Relaxed crystal structures

GeI2 (P-3m1), relaxed in r2SCAN+D4:
{"group": "P-3m1", "cell": {"a": 4.241, "c": 6.978}, "sites": [["Ge", "1a", 0, 0, 0], ["I", "2d", "1/3", "2/3", 0.2499]]}

CdI2 (P-3m1), relaxed in r2SCAN+D4:
{"group": "P-3m1", "cell": {"a": 4.264, "c": 6.98}, "sites": [["Cd", "1a", 0, 0, 0], ["I", "2d", "1/3", "2/3", 0.2461]]}

HgBr2 (P-3m1), relaxed in r2SCAN+D4:
{"group": "P-3m1", "cell": {"a": 4.055, "c": 6.322}, "sites": [["Hg", "1a", 0, 0, 0], ["Br", "2d", "1/3", "2/3", 0.2513]]}

HgI2 (P-3m1), relaxed in r2SCAN+D4:
{"group": "P-3m1", "cell": {"a": 4.301, "c": 6.929}, "sites": [["Hg", "1a", 0, 0, 0], ["I", "2d", "1/3", "2/3", 0.2512]]}

SiI2 (P-3m1), relaxed in r2SCAN+D4:
{"group": "P-3m1", "cell": {"a": 4.169, "c": 6.911}, "sites": [["Si", "1a", 0, 0, 0], ["I", "2d", "1/3", "2/3", 0.2467]]}

GeBr2 (P-3m1), relaxed in r2SCAN+D4:
{"group": "P-3m1", "cell": {"a": 4.004, "c": 6.4}, "sites": [["Ge", "1a", 0, 0, 0], ["Br", "2d", "1/3", "2/3", 0.2514]]}

Se (P-3m1), relaxed in r2SCAN+D4:
{"group": "P-3m1", "cell": {"a": 3.723, "c": 6.03}, "sites": [["Se", "1a", 0, 0, 0], ["Se", "2d", "1/3", "2/3", 0.2597]]}
